Relaxed crystal structures

MgThTe3 (Cmcm), relaxed in r2SCAN+rVV10:
{"group": "Cmcm", "cell": {"a": 4.31, "b": 14.001, "c": 10.044}, "sites": [["Th", "4c", 0, 0.2501, 0.25], ["Mg", "4a", 0, 0, 0], ["Te", "4c", 0, 0.9157, 0.25], ["Te", "8f", 0, 0.6463, 0.0577]]}

SrThTe4 (P21), relaxed in r2SCAN+rVV10:
{"group": "P2_1", "cell": {"a": 9.202, "b": 4.491, "c": 9.295, "beta": 90.69}, "sites": [["Th", "2a", 0.2675, 0.26, 0.8757], ["Sr", "2a", 0.7187, 0.7931, 0.6229], ["Te", "2a", 0.6313, 0.2677, 0.892], ["Te", "2a", 0.3631, 0.7755, 0.6458], ["Te", "2a", -0.0023, 0.2353, 0.131], ["Te", "2a", -0.0002, 0.8145, 0.3781]]}

BaThTe4 (P21), relaxed in r2SCAN+rVV10:
{"group": "P2_1", "cell": {"a": 9.381, "b": 4.542, "c": 9.475, "beta": 91.32}, "sites": [["Th", "2a", 0.2693, 0.26, 0.8778], ["Ba", "2a", 0.7198, 0.7976, 0.6223], ["Te", "2a", 0.6297, 0.2684, 0.8984], ["Te", "2a", 0.358, 0.7773, 0.6569], ["Te", "2a", -0.0049, 0.2243, 0.1261], ["Te", "2a", -0.0051, 0.8217, 0.3694]]}

BaThTe4 (P-1), relaxed in r2SCAN+rVV10:
{"group": "P-1", "cell": {"a": 9.373, "b": 4.535, "c": 9.458, "alpha": 90.22, "beta": 91.26, "gamma": 90.26}, "sites": [["Th", "2i", 0.2667, 0.2363, 0.8778], ["Ba", "2i", 0.7176, 0.7305, 0.6242], ["Te", "2i", 0.6286, 0.2486, 0.8982], ["Te", "2i", 0.3554, 0.7427, 0.6576], ["Te", "2i", -0.0026, 0.2902, 0.1231], ["Te", "2i", -0.0027, 0.7932, 0.3784]]}

RaThTe4 (P21), relaxed in r2SCAN+rVV10:
{"group": "P2_1", "cell": {"a": 9.491, "b": 4.579, "c": 9.621, "beta": 91.47}, "sites": [["Th", "2a", 0.2718, 0.26, 0.8795], ["Ra", "2a", 0.7216, 0.7977, 0.6209], ["Te", "2a", 0.629, 0.2683, 0.9016], ["Te", "2a", 0.3567, 0.7778, 0.6635], ["Te", "2a", -0.0059, 0.214, 0.1204], ["Te", "2a", -0.0101, 0.8207, 0.3585]]}

BaThTe4 (P21), relaxed in r2SCAN+rVV10:
{"group": "P2_1", "cell": {"a": 10.44, "b": 4.531, "c": 9.498, "beta": 116.03}, "sites": [["Th", "2a", 0.269, 0.26, 0.0035], ["Ba", "2a", 0.2818, 0.2957, 0.5128], ["Te", "2a", 0.374, 0.775, 0.8325], ["Te", "2a", 0.3542, 0.7676, 0.2696], ["Te", "2a", -0.0081, 0.2272, 0.1251], ["Te", "2a", -0.0076, 0.8262, 0.3678]]}

RaThTe4 (P21), relaxed in r2SCAN+rVV10:
{"group": "P2_1", "cell": {"a": 10.527, "b": 4.56, "c": 9.658, "beta": 115.68}, "sites": [["Th", "2a", 0.2715, 0.26, 0.0036], ["Ra", "2a", 0.28, 0.2974, 0.5116], ["Te", "2a", 0.3754, 0.7752, 0.8369], ["Te", "2a", 0.3528, 0.7671, 0.2627], ["Te", "2a", -0.0093, 0.2193, 0.1188], ["Te", "2a", -0.0136, 0.8285, 0.3539]]}
